Relaxed structures from a DFT study of interstitial O near the interface of amorphous Al2O3 on amorphous InGa3Zn2O8

They can include metastable forms and reference structures, such as a clean host or a free molecule. Learned potentials proposed many of the starting structures, and made any amorphous part.

A periodic cell (Al52Ga30In10O159Zn20), relaxed in r2SCAN:
271
Lattice="11 0 0 0 11 0 0 0 25.3497" pbc="T T T"
O 7.819 9.333 0.239
Ga 8.315 3.951 0.289
O 0.284 9.891 0.322
In 2.485 3.883 0.446
Zn 7.389 0.243 0.607
Zn 3.572 0.666 0.712
O 5.584 7.151 0.766
Ga 5.505 5.2 0.97
Ga 3.403 7.314 1.013
Ga 9.557 9.093 0.95
O 8.928 5.509 1.127
O 5.778 3.17 1.207
O 3.65 5.443 1.175
O 1.489 7.71 1.21
In 10.966 6.192 1.268
O 8.978 2.858 1.618
O 2.968 2.278 1.696
Zn 10.919 2.865 1.727
O 3.272 10.078 1.739
O 0.343 0.991 1.793
Zn 1.429 9.652 1.938
O 8.964 10.531 2.142
O 6.24 0.326 2.186
O 0.768 4.466 2.338
O 9.849 7.784 2.344
Ga 6.026 2.073 2.624
O 5.988 5.475 2.807
Zn 8.288 6.385 2.791
O 3.901 7.796 2.786
O 7.236 7.976 3.109
Ga 10.259 0.355 3.174
Zn 8.699 3.629 3.331
Ga 5.598 7.261 3.317
Ga 2.808 1.997 3.477
Ga 3.841 9.845 3.46
In 7.279 9.997 3.466
O 0.362 9.817 3.62
O 7.265 2.419 3.948
O 4.637 2.521 3.873
Zn 4.76 4.556 3.925
O 0.94 6.711 3.889
Ga 10.692 8.058 3.979
O 2.854 0.328 4.14
Ga 1.253 4.805 4.092
O 9.983 1.863 4.274
O 8.709 5.22 4.318
Zn 2.787 7.123 4.353
O 5.412 9.752 4.399
O 1.733 2.934 4.589
O 3.092 5.193 4.691
O 8.663 10.667 4.926
O 2.944 8.905 5.051
Zn 1.594 10.336 5.144
Ga 8.295 1.5 5.23
O 5.133 7.204 5.155
Ga 5.478 2.427 5.574
O 5.896 4.239 5.633
O 10.009 7.978 5.649
O 0.508 4.686 5.836
Zn 10.696 2.891 5.872
Ga 4.62 8.842 5.981
O 6.641 1.12 6.124
In 7.799 4.975 6.235
Zn 4.792 5.847 6.413
O 8.749 2.843 6.51
In 2.429 3.851 6.543
Zn 10.739 6.316 6.61
O 4.033 2.422 6.739
In 9.116 9.562 6.705
O 0.529 10.282 6.692
O 4.53 10.438 6.998
O 7.079 9.149 7.202
O 0.949 2.44 7.445
Ga 6.305 10.796 7.418
O 9.19 5.711 7.504
O 1.349 7.041 7.452
O 6.305 6.006 7.646
Zn 1.489 0.563 7.777
O 3.634 5.082 7.752
O 4.211 8.038 7.797
Ga 0.85 8.726 7.766
O 8.837 0.236 8.097
Ga 4.434 1.915 8.454
In 8.037 2.213 8.5
O 10.114 8.818 8.47
O 6.12 1.173 8.708
Zn 2.882 6.695 8.713
Ga 3.853 9.78 8.679
In 6.18 7.814 8.779
O 3.143 0.73 8.895
Ga 5.443 4.825 8.944
O 2.014 9.539 8.884
O 7.124 3.997 9.075
Ga 0.371 2.734 9.215
Zn 8.771 5.128 9.279
O 9.654 3.221 9.543
O 5.504 9.714 9.608
O 0.247 0.869 9.711
O 4.499 3.292 9.663
O 1.614 3.957 9.817
Ga 9.583 10.937 9.804
Ga 9.51 7.901 9.933
O 4.861 6.295 9.964
O 7.786 7.308 9.977
Zn 1.911 0.043 10.37
O 10.068 6.226 10.388
Zn 6.299 0.245 10.571
O 8.207 1.014 10.571
O 2.103 6.929 10.611
Ga 3.08 3.347 10.822
O 9.8 9.476 10.989
In 0.752 5.394 11.199
O 3.019 9.796 11.292
O 2.45 1.744 11.495
In 9.17 2.6 11.682
Zn 7.859 6.31 11.742
Ga 4.449 6.365 11.768
Ga 2.207 8.293 11.884
O 3.534 4.675 12.037
O 5.315 1.028 12.053
O 0.012 3.536 12.066
O 8.202 4.455 12.123
O 6.094 6.908 12.404
Zn 3.679 0.16 12.514
O 10.293 1.046 12.801
Ga 1.067 1.544 12.767
Ga 9.868 9.12 12.849
O 3.508 7.482 12.966
O 8.521 7.842 12.96
O 0.645 8.346 12.986
O 0.672 5.663 13.296
Ga 6.193 1.861 13.399
O 1.971 0.046 13.472
Ga 6.76 8.246 13.533
O 8.037 2.108 13.614
O 5.995 3.675 13.658
Al 0.177 4.074 13.848
Zn 4.111 4.121 13.759
Al 7.837 4.093 13.816
O 6.588 10.042 13.768
O 1.392 2.785 14.023
Al 0.729 7.086 14.276
O 9.72 10.03 14.44
Ga 9.456 0.945 14.576
O 9.547 4.022 14.574
O 7.516 5.615 14.766
Al 3.773 7.519 14.809
O 4.223 5.712 14.991
O 5.534 1.36 15.11
O 5.788 7.617 15.078
O 3.413 9.323 15.079
Al 2.042 10.488 15.118
O 2.123 6.84 15.269
O 10.359 7.304 15.328
Al 6.503 10.845 15.309
O 3.33 3.441 15.502
Al 5.898 5.785 15.601
Al 8.797 6.509 15.706
Al 1.525 2.525 15.801
O 0.862 4.315 15.827
Al 2.567 5.154 15.838
O 8.092 0.378 15.913
O 10.578 1.917 15.867
O 2.343 0.966 16.026
Al 9.978 9.015 15.957
O 0.719 9.675 16.02
O 8.289 8.226 16.072
Al 4.832 2.702 16.155
Al 9.86 3.572 16.359
O 5.871 4.123 16.459
O 5.782 9.808 16.513
Al 6.618 8.205 16.722
Al 4.111 9.377 16.729
O 8.171 2.88 16.938
O 9.05 5.193 16.903
O 4.117 7.661 16.998
O 6.743 6.361 17.158
Al 7.385 4.427 17.351
Al 8.048 1.224 17.477
O 2.679 5.317 17.584
O 2.971 10.229 17.641
O 4.399 1.971 17.659
O 1.638 2.605 17.742
Al 1.215 9.666 17.751
Al 2.761 1.058 17.907
Al 2.945 6.995 18.134
O 10.267 9.161 18.084
O 10.427 3.513 18.181
O 1.506 8.011 18.226
O 6.619 0.625 18.324
Al 1.287 4.377 18.318
O 6.914 8.522 18.447
O 9.448 0.84 18.484
Al 0.009 1.838 18.53
O 0.234 5.805 18.456
O 0.987 0.249 18.561
Al 9.591 5.128 18.868
Al 7.329 6.824 18.922
Al 10.852 7.484 18.918
O 9.082 6.918 19.009
O 7.638 4.766 19.076
Al 5.216 1.571 19.207
Al 6.433 10.043 19.329
Al 9.508 10.271 19.351
O 4.79 9.302 19.628
O 3.447 0.976 19.655
O 3.541 6.803 19.767
O 1.949 4.301 20.062
O 6.031 6.366 20.05
O 0.599 1.933 20.224
O 6.078 2.819 20.225
O 7.998 10.079 20.223
Al 1.072 0.186 20.465
Al 6.283 4.627 20.528
O 5.667 0.372 20.557
O 10.001 4.972 20.593
O 0.309 7.565 20.65
Al 5 7.791 20.615
O 2.198 9.786 20.6
Al 3.888 10.498 20.643
Al 3.042 5.508 20.822
O 10.518 10.348 20.761
Al 1.366 3.085 21.239
O 9.034 2.848 21.281
O 4.454 4.589 21.394
Al 0.194 5.953 21.533
Al 1.84 8.217 21.528
Al 6.522 1.554 21.607
O 6.368 8.428 21.606
O 1.92 6.302 21.943
O 3.691 8.198 21.886
Al 7.606 9.567 21.896
O 8.284 1.814 22.005
Al 9.079 4.488 22.036
O 7.312 4.904 22.043
O 1.042 0.446 22.273
O 2.73 2.487 22.273
O 0.482 4.049 22.399
O 3.934 10.94 22.493
Al 10.676 10.22 22.587
Al 4.195 3.407 22.685
O 9.137 9.113 22.741
O 9.865 6.061 22.798
O 6.883 10.994 22.767
O 5.683 2.468 22.884
Al 2.518 0.85 23.042
O 0.876 8.861 23.04
Al 6.63 5.758 23.441
O 5.03 6.31 23.484
Al 4.239 7.83 23.489
Al 9.282 7.524 23.567
Al 5.33 10.711 23.58
Al 8.848 1.77 23.705
O 9.31 3.595 23.917
O 10.087 0.543 23.988
Al 0.102 3.963 24.076
O 7.626 7.102 24.051
O 5.374 9.06 24.192
O 4.079 3.465 24.456
O 2.908 7.964 24.638
O 2.156 0.556 24.709
Al 5.736 2.557 24.774
O 6.696 4.58 24.837
Al 1.101 8.399 24.787
O 7.557 1.903 24.894
O 5.167 0.814 24.954
O 0.929 5.18 25.012
O 10.311 7.727 24.997
O 0.581 2.61 25.11
Al 6.608 8.153 25.093
Al 0.47 0.74 25.292

A periodic cell (Al52Ga30In10O159Zn20, charge -2), relaxed in r2SCAN:
271
Lattice="11 0 0 0 11 0 0 0 25.3497" pbc="T T T"
Zn 7.234 0.136 0.246
Ga 8.315 3.817 0.234
O 0.211 9.902 0.271
In 2.515 3.892 0.372
Zn 3.552 0.744 0.688
O 7.72 9.133 0.76
Ga 5.566 5.192 0.906
O 5.838 7.124 0.874
Ga 3.142 7.24 1.037
Ga 9.537 9.052 1.048
O 5.804 3.134 1.125
O 3.683 5.447 1.13
O 8.879 5.393 1.208
In 10.868 6.144 1.24
O 1.346 7.764 1.295
O 9.01 2.767 1.611
O 2.977 2.344 1.681
Zn 10.951 2.868 1.704
O 3.253 10.162 1.721
O 0.425 0.987 1.763
Zn 1.408 9.772 1.875
O 6.33 0.33 2.018
O 9.115 10.506 2.225
O 0.729 4.495 2.367
O 9.865 7.719 2.424
Ga 6.095 2.042 2.539
O 3.895 7.816 2.66
O 6.027 5.395 2.758
Zn 8.295 6.37 2.832
Ga 5.654 7.254 2.893
Ga 10.368 0.378 3.177
Zn 8.688 3.644 3.248
In 7.339 9.94 3.26
O 7.265 7.887 3.406
Ga 3.857 9.907 3.418
Ga 2.844 2.045 3.459
O 0.441 9.824 3.637
O 4.692 2.513 3.816
O 7.281 2.393 3.931
Zn 4.813 4.567 3.91
O 1.08 6.743 3.984
Ga 10.808 8.057 3.984
O 2.882 0.386 4.138
Ga 1.283 4.842 4.091
O 10.042 1.81 4.315
O 8.781 5.163 4.331
Zn 2.966 7.123 4.347
O 5.46 9.859 4.304
O 1.733 2.94 4.574
O 3.137 5.133 4.682
O 8.585 10.632 4.936
O 5.026 7.211 5.004
O 3.004 8.962 4.992
Zn 1.653 10.355 5.14
Ga 8.331 1.471 5.198
Ga 5.529 2.43 5.509
O 5.935 4.241 5.627
O 10.144 8.003 5.682
Zn 10.738 2.914 5.834
Ga 4.721 8.875 5.85
O 0.559 4.701 5.851
O 6.7 1.196 6.19
In 7.848 4.954 6.21
Zn 4.86 5.916 6.351
O 8.8 2.844 6.489
In 2.494 3.862 6.494
Zn 10.788 6.313 6.621
O 4.073 2.41 6.694
In 9.115 9.542 6.656
O 0.601 10.304 6.707
O 4.599 10.43 6.951
O 7.098 9.133 7.213
O 0.986 2.476 7.442
Ga 6.366 10.806 7.392
O 9.213 5.731 7.496
O 6.349 6.022 7.609
O 1.348 7.039 7.554
Zn 1.539 0.622 7.714
O 3.711 5.09 7.709
O 4.255 8.034 7.741
Ga 0.866 8.747 7.773
O 8.812 0.234 8.07
Ga 4.456 1.902 8.411
In 8.035 2.219 8.446
O 10.124 8.886 8.486
Ga 3.89 9.753 8.602
O 6.123 1.15 8.723
Zn 2.952 6.715 8.677
O 3.158 0.71 8.844
In 6.197 7.809 8.763
Ga 5.437 4.823 8.87
O 2.071 9.471 8.922
O 7.122 3.997 9.043
Ga 0.37 2.743 9.196
Zn 8.781 5.148 9.262
O 9.65 3.226 9.53
O 4.494 3.28 9.627
O 5.49 9.685 9.627
O 0.246 0.871 9.693
O 1.614 3.961 9.822
Ga 9.583 10.927 9.764
O 4.873 6.285 9.921
Ga 9.534 7.903 9.922
O 7.819 7.265 9.953
Zn 1.918 0.019 10.312
O 10.157 6.246 10.334
Zn 6.289 0.242 10.562
O 8.212 1.008 10.559
O 2.264 6.903 10.712
Ga 3.092 3.336 10.799
O 9.781 9.479 10.993
In 0.797 5.401 11.207
O 2.991 9.831 11.341
O 2.434 1.745 11.476
In 9.152 2.613 11.656
Zn 7.757 6.328 11.73
Ga 4.316 6.42 11.696
Ga 2.193 8.337 11.941
O 5.298 1.064 12.036
O 3.51 4.671 12.024
O 10.994 3.548 12.071
O 8.195 4.492 12.113
O 5.998 6.965 12.349
Zn 3.651 0.215 12.516
O 10.27 1.067 12.805
Ga 1.043 1.571 12.751
O 8.455 7.865 12.948
Ga 9.816 9.13 12.851
O 3.476 7.512 13.02
O 0.602 8.356 12.993
O 0.651 5.677 13.302
Ga 6.171 1.903 13.38
O 1.943 0.084 13.486
Ga 6.687 8.275 13.5
O 8.015 2.139 13.595
O 5.984 3.717 13.646
O 6.561 10.077 13.747
Al 7.825 4.127 13.805
Zn 4.105 4.179 13.756
Al 0.153 4.087 13.858
O 1.368 2.798 14.026
Al 0.698 7.098 14.286
O 9.692 10.046 14.444
Ga 9.437 0.967 14.572
O 9.519 4.037 14.582
O 7.495 5.652 14.755
Al 3.745 7.552 14.847
O 4.199 5.742 15.013
O 5.512 1.401 15.092
O 5.767 7.65 15.071
O 3.387 9.361 15.092
Al 2.022 10.523 15.128
O 2.089 6.862 15.285
O 10.327 7.322 15.336
Al 6.481 10.884 15.288
O 3.312 3.47 15.5
Al 5.882 5.824 15.603
Al 8.757 6.542 15.728
Al 1.503 2.551 15.806
O 0.84 4.339 15.818
Al 2.54 5.176 15.845
O 8.064 0.422 15.904
O 10.548 1.94 15.873
O 2.329 0.999 16.034
Al 9.961 9.041 15.973
O 0.698 9.709 16.022
O 8.271 8.264 16.086
Al 4.813 2.731 16.158
Al 9.816 3.589 16.377
O 5.851 4.158 16.456
O 5.757 9.85 16.482
Al 6.599 8.259 16.725
Al 4.097 9.42 16.74
O 9.014 5.213 16.908
O 8.132 2.901 16.982
O 4.082 7.695 16.98
O 6.72 6.409 17.151
Al 7.349 4.461 17.377
Al 8.022 1.23 17.496
O 2.643 5.346 17.589
O 2.948 10.256 17.648
O 4.395 1.984 17.658
O 1.617 2.635 17.742
Al 1.191 9.693 17.759
Al 2.753 1.086 17.918
Al 2.925 7.027 18.135
O 10.257 9.187 18.075
O 10.392 3.526 18.183
O 1.473 8.025 18.209
Al 1.264 4.392 18.34
O 6.612 0.633 18.356
O 6.859 8.576 18.442
O 9.428 0.846 18.499
Al 10.982 1.851 18.536
O 0.199 5.805 18.51
O 0.987 0.287 18.556
Al 9.547 5.149 18.918
Al 7.309 6.907 18.938
Al 10.829 7.505 18.921
O 9.068 6.949 19.01
O 7.583 4.874 19.084
Al 5.227 1.611 19.229
Al 9.478 10.263 19.386
Al 6.448 10.075 19.47
O 4.76 9.389 19.649
O 3.442 1.026 19.666
O 3.522 6.844 19.757
O 6.086 2.962 20.107
O 1.943 4.299 20.055
O 6.034 6.538 20.123
O 0.548 1.96 20.231
O 8.023 9.957 20.253
Al 1.083 0.205 20.462
Al 6.223 4.765 20.541
O 5.723 0.504 20.623
O 9.902 4.879 20.64
O 0.266 7.569 20.645
O 2.212 9.802 20.593
Al 4.965 7.92 20.698
O 10.541 10.374 20.747
Al 3.906 10.583 20.678
Al 3.001 5.551 20.804
Al 1.371 3.084 21.247
O 4.433 4.644 21.343
Al 6.795 1.852 21.475
Al 0.114 5.931 21.533
Al 1.783 8.236 21.53
O 6.199 8.797 21.698
O 8.419 2.761 21.871
O 1.85 6.288 21.919
O 3.612 8.128 21.939
O 7.246 5.08 22.021
Al 8.952 4.446 22.123
Al 7.6 9.786 22.146
O 1.083 0.476 22.246
O 2.767 2.489 22.229
O 7.752 0.562 22.294
O 0.48 4.03 22.402
O 3.937 10.9 22.509
Al 4.233 3.421 22.62
Al 10.661 10.267 22.582
O 5.742 2.537 22.784
O 9.818 6.101 22.774
O 9.193 9.13 22.751
Al 2.547 0.867 23.041
O 0.857 8.898 23.033
Al 8.701 1.687 23.327
Al 6.597 5.817 23.481
O 4.95 6.225 23.545
Al 9.222 7.549 23.543
Al 3.999 7.643 23.563
Al 5.173 10.437 23.72
O 10.093 0.628 23.874
O 6.881 9.982 23.934
O 9.34 3.763 23.973
O 7.541 7.22 23.987
Al 0.09 3.979 24.082
O 4.089 3.451 24.389
O 4.842 8.88 24.5
O 2.603 7.627 24.613
O 2.13 0.557 24.691
O 7.577 1.968 24.748
Al 5.762 2.541 24.669
O 6.717 4.6 24.805
Al 0.953 8.377 24.774
O 5.093 0.828 24.853
O 0.935 5.19 25.023
O 10.226 7.696 25.016
Al 6.546 8.348 25.019
O 0.616 2.633 25.105
Al 0.42 0.769 25.221

A periodic cell (Al52Ga30In10O159Zn20, charge +1, net moment 1 μB), relaxed in HSE06:
271
Lattice="11 0 0 0 11 0 0 0 25.3497" pbc="T T T"
Ga 8.377 3.928 0.244
O 7.831 9.335 0.263
O 0.279 9.909 0.272
Zn 7.18 0.235 0.422
In 2.527 3.849 0.367
Zn 3.648 0.646 0.623
O 5.581 7.081 0.683
Ga 5.511 5.191 1.018
Ga 3.355 7.269 1.034
Ga 9.578 9.119 0.97
O 3.647 5.409 1.135
O 8.906 5.518 1.106
O 5.793 3.207 1.241
In 10.952 6.183 1.241
O 1.479 7.726 1.202
O 3.029 2.276 1.637
O 9.014 2.881 1.616
O 0.364 0.998 1.748
Zn 10.949 2.88 1.693
O 3.316 10.092 1.7
Zn 1.455 9.736 1.888
O 6.252 0.347 2.132
O 9.019 10.503 2.183
O 0.735 4.499 2.341
O 9.87 7.781 2.337
Ga 6.056 2.075 2.634
O 5.969 5.507 2.827
Zn 8.302 6.406 2.787
O 3.922 7.784 2.755
O 7.214 8.004 2.98
Ga 10.301 0.379 3.151
Zn 8.698 3.644 3.315
Ga 5.608 7.29 3.349
Ga 2.845 2.018 3.425
Ga 3.87 9.873 3.428
In 7.309 10.013 3.404
O 0.405 9.837 3.594
O 7.298 2.407 3.937
O 4.666 2.527 3.867
O 0.957 6.734 3.906
Zn 4.772 4.562 3.955
Ga 10.723 8.089 3.959
O 2.874 0.347 4.084
Ga 1.272 4.825 4.076
O 10.01 1.827 4.3
O 8.676 5.233 4.308
Zn 2.797 7.148 4.337
O 5.447 9.742 4.345
O 1.788 2.969 4.537
O 3.108 5.228 4.696
O 8.602 10.656 4.95
O 2.996 8.93 5.008
Zn 1.633 10.342 5.118
Ga 8.302 1.491 5.23
O 5.182 7.225 5.168
Ga 5.463 2.433 5.588
O 5.898 4.236 5.646
O 10.025 8.019 5.626
O 0.522 4.69 5.811
Zn 10.681 2.916 5.884
Ga 4.653 8.864 5.958
O 6.64 1.154 6.14
In 7.794 4.975 6.217
Zn 4.796 5.873 6.429
O 8.743 2.85 6.5
In 2.433 3.867 6.519
Zn 10.748 6.335 6.579
O 4.02 2.431 6.744
In 9.086 9.55 6.694
O 0.609 10.304 6.696
O 4.547 10.446 6.98
O 7.07 9.157 7.223
O 0.952 2.484 7.448
Ga 6.316 10.813 7.413
O 9.187 5.718 7.461
O 1.319 7.076 7.473
O 3.617 5.09 7.738
O 6.309 6.003 7.658
Zn 1.5 0.62 7.763
O 4.226 8.045 7.765
Ga 0.856 8.768 7.785
O 8.821 0.246 8.079
Ga 4.428 1.918 8.455
In 8.027 2.217 8.48
O 10.107 8.87 8.469
Ga 3.859 9.778 8.648
O 6.112 1.174 8.713
Zn 2.872 6.713 8.685
In 6.17 7.817 8.78
O 3.14 0.727 8.886
Ga 5.448 4.829 8.948
O 2.046 9.498 8.934
O 7.122 3.99 9.08
Ga 0.364 2.747 9.221
Zn 8.781 5.129 9.232
O 9.639 3.213 9.522
O 5.478 9.706 9.613
O 0.25 0.876 9.691
O 4.483 3.301 9.652
O 1.606 3.965 9.832
Ga 9.589 10.937 9.773
Ga 9.496 7.916 9.912
O 4.862 6.299 9.959
O 7.781 7.314 9.969
O 10.073 6.245 10.349
Zn 1.916 0.045 10.362
Zn 6.284 0.245 10.571
O 8.214 1.004 10.564
O 2.13 6.927 10.639
Ga 3.077 3.363 10.824
O 9.794 9.48 10.982
In 0.747 5.428 11.159
O 2.971 9.823 11.366
O 2.438 1.777 11.531
In 9.129 2.592 11.653
Zn 7.832 6.317 11.739
Ga 4.426 6.375 11.753
Ga 2.2 8.296 11.906
O 10.978 3.542 11.979
O 3.551 4.677 12.041
O 5.32 1.038 12.07
O 8.224 4.462 12.153
O 6.069 6.917 12.405
Zn 3.67 0.186 12.536
O 10.298 1.123 12.838
Ga 1.079 1.588 12.819
Ga 9.854 9.101 12.832
O 3.493 7.47 12.982
O 8.496 7.851 12.959
O 0.631 8.33 13
O 0.616 5.65 13.279
Ga 6.19 1.878 13.41
O 1.965 0.111 13.529
Ga 6.737 8.254 13.523
O 8.031 2.12 13.623
O 6.003 3.687 13.681
Al 0.053 4.06 13.688
Al 7.832 4.094 13.834
Zn 4.128 4.154 13.768
O 6.574 10.046 13.778
O 1.288 2.876 14.087
Al 0.71 7.057 14.274
O 9.722 10.04 14.41
Ga 9.452 0.961 14.577
O 9.554 4.028 14.608
O 7.52 5.616 14.791
Al 3.747 7.504 14.811
O 4.224 5.718 15.024
O 5.536 1.377 15.12
O 5.782 7.629 15.081
O 3.359 9.308 15.083
Al 2.009 10.497 15.147
O 2.102 6.787 15.267
O 10.342 7.299 15.325
Al 6.497 10.86 15.306
O 3.325 3.437 15.501
Al 5.901 5.802 15.611
Al 8.781 6.516 15.739
O 8.09 0.38 15.914
O 10.56 1.906 15.909
Al 1.478 2.521 15.853
Al 2.586 5.129 15.88
Al 9.969 9.017 15.902
O 2.327 0.969 16.055
O 0.892 4.286 16.139
O 8.293 8.245 16.09
O 0.685 9.686 16.051
Al 4.83 2.713 16.168
Al 9.877 3.574 16.395
O 5.866 4.143 16.477
O 5.755 9.832 16.503
Al 6.604 8.238 16.708
Al 4.088 9.388 16.703
O 9.045 5.192 16.928
O 8.165 2.878 16.97
O 4.114 7.682 17.01
O 6.749 6.4 17.153
Al 7.384 4.427 17.352
Al 8.065 1.216 17.478
O 2.722 5.322 17.621
O 4.415 1.967 17.672
O 2.963 10.216 17.662
O 1.631 2.538 17.814
Al 1.191 9.652 17.781
Al 2.782 1.049 17.921
Al 2.938 6.998 18.119
O 10.395 3.484 18.217
Al 1.239 4.366 18.19
O 1.5 7.992 18.238
O 10.287 9.141 18.152
O 6.637 0.622 18.349
O 6.893 8.561 18.439
O 9.433 0.815 18.528
O 0.212 5.786 18.514
O 0.978 0.219 18.62
Al 0.009 1.818 18.555
Al 9.574 5.116 18.906
Al 7.347 6.864 18.885
Al 10.846 7.472 18.937
O 9.085 6.914 19.043
O 7.593 4.842 19.066
Al 5.247 1.576 19.226
Al 6.48 10.086 19.357
Al 9.519 10.233 19.383
O 3.53 0.951 19.664
O 3.552 6.814 19.759
O 4.861 9.38 19.765
O 1.911 4.287 20.019
O 6.157 2.926 20.079
O 6.075 6.498 20.09
O 0.529 1.903 20.275
O 8.016 9.982 20.263
Al 1.021 0.156 20.495
Al 6.275 4.723 20.487
O 9.903 4.821 20.63
Al 4.908 7.789 20.581
O 2.169 9.754 20.605
O 5.868 0.495 20.669
O 0.28 7.519 20.669
Al 3.815 10.498 20.678
Al 3.014 5.471 20.756
O 10.483 10.335 20.821
Al 1.348 3.09 21.203
O 4.464 4.556 21.284
Al 6.904 1.862 21.367
Al 0.154 5.868 21.511
Al 1.793 8.177 21.537
O 6.476 8.355 21.632
O 8.485 2.574 21.883
O 1.923 6.272 21.901
O 3.71 8.22 21.897
O 7.279 4.918 22.014
Al 7.691 9.693 22.011
Al 9.019 4.344 22.106
O 2.713 2.519 22.247
O 1.064 0.409 22.28
O 3.935 0.061 22.425
O 0.457 4.028 22.374
O 7.465 0.456 22.596
Al 4.226 3.374 22.587
Al 10.691 10.214 22.641
O 5.686 2.309 22.715
O 9.865 6.04 22.771
O 9.163 9.097 22.803
Al 2.506 0.888 23.034
O 0.888 8.833 23.049
Al 5.528 0.465 23.122
O 5.021 6.239 23.344
Al 8.704 1.669 23.45
Al 6.631 5.731 23.441
O 6.17 9.765 23.362
Al 4.184 7.709 23.479
Al 9.318 7.482 23.566
O 10.073 0.582 23.903
O 9.347 3.696 23.948
Al 0.11 3.99 24.066
O 7.654 7.053 24.051
O 5.449 8.886 24.196
O 4.16 3.46 24.355
O 2.922 7.928 24.649
O 2.167 0.582 24.693
O 7.583 1.992 24.823
Al 5.812 2.699 24.818
O 6.678 4.533 24.809
Al 1.096 8.387 24.798
O 5.268 0.909 24.85
O 0.976 5.183 25
O 10.322 7.715 25.003
O 0.629 2.634 25.078
Al 0.457 0.775 25.24
Al 6.733 8.053 25.188
